Relaxed crystal structures

Fe48Sn15Ge (Fmm2), relaxed in r2SCAN:
{"group": "Fmm2", "cell": {"a": 10.932, "b": 17.36, "c": 18.934}, "sites": [["Fe", "4a", 0, 0, 0], ["Fe", "4a", 0, 0, 0.4964], ["Fe", "8b", 0.25, 0.25, 0.2469], ["Fe", "8c", 0, 0.1217, 0.3448], ["Fe", "8c", 0, 0.1248, 0.8485], ["Fe", "8c", 0, 0.2496, 0.5024], ["Fe", "8d", 0.114, 0, 0.3832], ["Fe", "8d", 0.1137, 0, 0.887], ["Fe", "8d", 0.1311, 0, 0.1388], ["Fe", "8d", 0.1431, 0, 0.6391], ["Fe", "8d", 0.2444, 0, 0.2528], ["Fe", "16e", 0.111, 0.2495, 0.3875], ["Fe", "16e", 0.1118, 0.125, 0.4611], ["Fe", "16e", 0.1126, 0.1252, 0.9622], ["Fe", "16e", 0.1311, 0.1219, 0.2146], ["Fe", "16e", 0.1347, 0.25, 0.1361], ["Fe", "16e", 0.138, 0.1248, 0.713], ["Fe", "16e", 0.2487, 0.1257, 0.1013], ["Sn", "4a", 0, 0, 0.7578], ["Sn", "8b", 0.25, 0.25, 0.008], ["Sn", "8c", 0, 0.1227, 0.5915], ["Sn", "8c", 0, 0.125, 0.0912], ["Sn", "8c", 0, 0.2498, 0.2577], ["Sn", "8d", 0.2497, 0, 0.5084], ["Sn", "16e", 0.2496, 0.1265, 0.8414], ["Ge", "4a", 0, 0, 0.2581]]}

Fe48CuSn15 (Fmm2), relaxed in r2SCAN:
{"group": "Fmm2", "cell": {"a": 10.935, "b": 17.331, "c": 18.936}, "sites": [["Fe", "4a", 0, 0, 0], ["Fe", "4a", 0, 0, 0.4862], ["Fe", "8b", 0.25, 0.25, 0.2386], ["Fe", "8c", 0, 0.1183, 0.1375], ["Fe", "8c", 0, 0.1258, 0.6386], ["Fe", "8c", 0, 0.2483, 0.9839], ["Fe", "8d", 0.1119, 0, 0.5988], ["Fe", "8d", 0.1189, 0, 0.1073], ["Fe", "8d", 0.1222, 0, 0.3479], ["Fe", "8d", 0.1573, 0, 0.8421], ["Fe", "8d", 0.2409, 0, 0.2293], ["Fe", "16e", 0.1111, 0.2498, 0.0989], ["Fe", "16e", 0.1125, 0.125, 0.5241], ["Fe", "16e", 0.1148, 0.1262, 0.0231], ["Fe", "16e", 0.1329, 0.1269, 0.7728], ["Fe", "16e", 0.1347, 0.2485, 0.8498], ["Fe", "16e", 0.1374, 0.1185, 0.2738], ["Fe", "16e", 0.2494, 0.1264, 0.8874], ["Cu", "4a", 0, 0, 0.2284], ["Sn", "4a", 0, 0, 0.7285], ["Sn", "8b", 0.25, 0.25, 0.4783], ["Sn", "8c", 0, 0.1174, 0.8948], ["Sn", "8c", 0, 0.1264, 0.395], ["Sn", "8c", 0, 0.2445, 0.2284], ["Sn", "8d", 0.2494, 0, 0.9778], ["Sn", "16e", 0.2495, 0.1268, 0.6448]]}

ScFe48Sn15 (Fmm2), relaxed in r2SCAN:
{"group": "Fmm2", "cell": {"a": 11.013, "b": 17.313, "c": 19.067}, "sites": [["Sc", "4a", 0, 0, 0], ["Fe", "4a", 0, 0, 0.2316], ["Fe", "4a", 0, 0, 0.7422], ["Fe", "8b", 0.25, 0.25, 0.4927], ["Fe", "8c", 0, 0.123, 0.1008], ["Fe", "8c", 0, 0.1267, 0.5893], ["Fe", "8c", 0, 0.2474, 0.2399], ["Fe", "8d", 0.1106, 0, 0.6292], ["Fe", "8d", 0.1194, 0, 0.1262], ["Fe", "8d", 0.1291, 0, 0.8764], ["Fe", "8d", 0.1521, 0, 0.384], ["Fe", "8d", 0.2491, 0, 0.9956], ["Fe", "16e", 0.1119, 0.1247, 0.7035], ["Fe", "16e", 0.114, 0.2487, 0.6276], ["Fe", "16e", 0.1183, 0.1259, 0.2075], ["Fe", "16e", 0.1282, 0.1276, 0.4556], ["Fe", "16e", 0.1372, 0.2467, 0.3787], ["Fe", "16e", 0.151, 0.1226, 0.9491], ["Fe", "16e", 0.2472, 0.1257, 0.3372], ["Sn", "4a", 0, 0, 0.5002], ["Sn", "8b", 0.25, 0.25, 0.2491], ["Sn", "8c", 0, 0.119, 0.3331], ["Sn", "8c", 0, 0.1275, 0.8335], ["Sn", "8c", 0, 0.2407, 0.9996], ["Sn", "8d", 0.249, 0, 0.7494], ["Sn", "16e", 0.2487, 0.1248, 0.0826]]}

Fe48Sn15As (Fmm2), relaxed in r2SCAN:
{"group": "Fmm2", "cell": {"a": 10.939, "b": 17.371, "c": 18.957}, "sites": [["Fe", "4a", 0, 0, 0], ["Fe", "4a", 0, 0, 0.4995], ["Fe", "8b", 0.25, 0.25, 0.2487], ["Fe", "8c", 0, 0.1231, 0.3458], ["Fe", "8c", 0, 0.1246, 0.85], ["Fe", "8c", 0, 0.2499, 0.0024], ["Fe", "8d", 0.1124, 0, 0.3851], ["Fe", "8d", 0.1139, 0, 0.8875], ["Fe", "8d", 0.1345, 0, 0.1398], ["Fe", "8d", 0.1386, 0, 0.6382], ["Fe", "8d", 0.2456, 0, 0.2522], ["Fe", "16e", 0.1117, 0.1248, 0.4617], ["Fe", "16e", 0.1116, 0.2495, 0.3881], ["Fe", "16e", 0.113, 0.1253, 0.9631], ["Fe", "16e", 0.1309, 0.1234, 0.2152], ["Fe", "16e", 0.1356, 0.2495, 0.1372], ["Fe", "16e", 0.1393, 0.1244, 0.7132], ["Fe", "16e", 0.2487, 0.1254, 0.1015], ["Sn", "4a", 0, 0, 0.7585], ["Sn", "8b", 0.25, 0.25, 0.0088], ["Sn", "8c", 0, 0.1244, 0.0918], ["Sn", "8c", 0, 0.1243, 0.5921], ["Sn", "8c", 0, 0.2489, 0.7586], ["Sn", "8d", 0.2497, 0, 0.509], ["Sn", "16e", 0.2496, 0.126, 0.8422], ["As", "4a", 0, 0, 0.2588]]}

TiFe48Sn15 (Fmm2), relaxed in r2SCAN:
{"group": "Fmm2", "cell": {"a": 10.936, "b": 17.443, "c": 18.889}, "sites": [["Ti", "4a", 0, 0, 0], ["Fe", "4a", 0, 0, 0.2426], ["Fe", "4a", 0, 0, 0.7443], ["Fe", "8b", 0.25, 0.25, 0.4945], ["Fe", "8c", 0, 0.1243, 0.5939], ["Fe", "8c", 0, 0.1267, 0.0908], ["Fe", "8c", 0, 0.2496, 0.7439], ["Fe", "8d", 0.1114, 0, 0.1272], ["Fe", "8d", 0.1132, 0, 0.6307], ["Fe", "8d", 0.1352, 0, 0.8827], ["Fe", "8d", 0.1359, 0, 0.3805], ["Fe", "8d", 0.2463, 0, 0.9944], ["Fe", "16e", 0.1124, 0.1251, 0.2056], ["Fe", "16e", 0.1137, 0.1246, 0.707], ["Fe", "16e", 0.1137, 0.2494, 0.6306], ["Fe", "16e", 0.1323, 0.1267, 0.9582], ["Fe", "16e", 0.1371, 0.2498, 0.381], ["Fe", "16e", 0.1397, 0.124, 0.456], ["Fe", "16e", 0.2488, 0.1244, 0.8437], ["Sn", "4a", 0, 0, 0.5017], ["Sn", "8b", 0.25, 0.25, 0.2521], ["Sn", "8c", 0, 0.1245, 0.8363], ["Sn", "8c", 0, 0.1251, 0.3352], ["Sn", "8c", 0, 0.2474, 0.5018], ["Sn", "8d", 0.249, 0, 0.2515], ["Sn", "16e", 0.2493, 0.1243, 0.0852]]}

Fe48ZnSn15 (Fmm2), relaxed in r2SCAN:
{"group": "Fmm2", "cell": {"a": 10.946, "b": 17.336, "c": 18.954}, "sites": [["Fe", "4a", 0, 0, 0], ["Fe", "4a", 0, 0, 0.4863], ["Fe", "8b", 0.25, 0.25, 0.2382], ["Fe", "8c", 0, 0.1191, 0.1362], ["Fe", "8c", 0, 0.1259, 0.6387], ["Fe", "8c", 0, 0.2481, 0.9844], ["Fe", "8d", 0.1119, 0, 0.599], ["Fe", "8d", 0.1193, 0, 0.1069], ["Fe", "8d", 0.123, 0, 0.3487], ["Fe", "8d", 0.1569, 0, 0.8424], ["Fe", "8d", 0.242, 0, 0.2297], ["Fe", "16e", 0.1114, 0.2499, 0.0991], ["Fe", "16e", 0.1124, 0.1251, 0.5243], ["Fe", "16e", 0.1152, 0.1262, 0.023], ["Fe", "16e", 0.1324, 0.127, 0.773], ["Fe", "16e", 0.135, 0.2484, 0.8498], ["Fe", "16e", 0.1395, 0.1193, 0.2748], ["Fe", "16e", 0.2491, 0.1263, 0.8881], ["Zn", "4a", 0, 0, 0.2286], ["Sn", "4a", 0, 0, 0.7286], ["Sn", "8b", 0.25, 0.25, 0.4785], ["Sn", "8c", 0, 0.1175, 0.895], ["Sn", "8c", 0, 0.1267, 0.3953], ["Sn", "8c", 0, 0.2444, 0.2285], ["Sn", "8d", 0.2495, 0, 0.9781], ["Sn", "16e", 0.2493, 0.1267, 0.6449]]}

MgFe48Sn15 (Fmm2), relaxed in r2SCAN:
{"group": "Fmm2", "cell": {"a": 10.989, "b": 17.318, "c": 19.007}, "sites": [["Mg", "4a", 0, 0, 0], ["Fe", "4a", 0, 0, 0.2313], ["Fe", "4a", 0, 0, 0.7425], ["Fe", "8b", 0.25, 0.25, 0.492], ["Fe", "8c", 0, 0.1213, 0.0975], ["Fe", "8c", 0, 0.1264, 0.5899], ["Fe", "8c", 0, 0.248, 0.2422], ["Fe", "8d", 0.111, 0, 0.6297], ["Fe", "8d", 0.1189, 0, 0.1249], ["Fe", "8d", 0.1279, 0, 0.8781], ["Fe", "8d", 0.1526, 0, 0.3847], ["Fe", "8d", 0.2467, 0, 0.9968], ["Fe", "16e", 0.1122, 0.1248, 0.7043], ["Fe", "16e", 0.1127, 0.2494, 0.6289], ["Fe", "16e", 0.1169, 0.1261, 0.2071], ["Fe", "16e", 0.1299, 0.1273, 0.4559], ["Fe", "16e", 0.1364, 0.2477, 0.3791], ["Fe", "16e", 0.1463, 0.1215, 0.9514], ["Fe", "16e", 0.2479, 0.1259, 0.3389], ["Sn", "4a", 0, 0, 0.5005], ["Sn", "8b", 0.25, 0.25, 0.2498], ["Sn", "8c", 0, 0.1189, 0.3337], ["Sn", "8c", 0, 0.1268, 0.8339], ["Sn", "8c", 0, 0.2423, 0.0002], ["Sn", "8d", 0.2497, 0, 0.75], ["Sn", "16e", 0.2496, 0.1255, 0.0834]]}
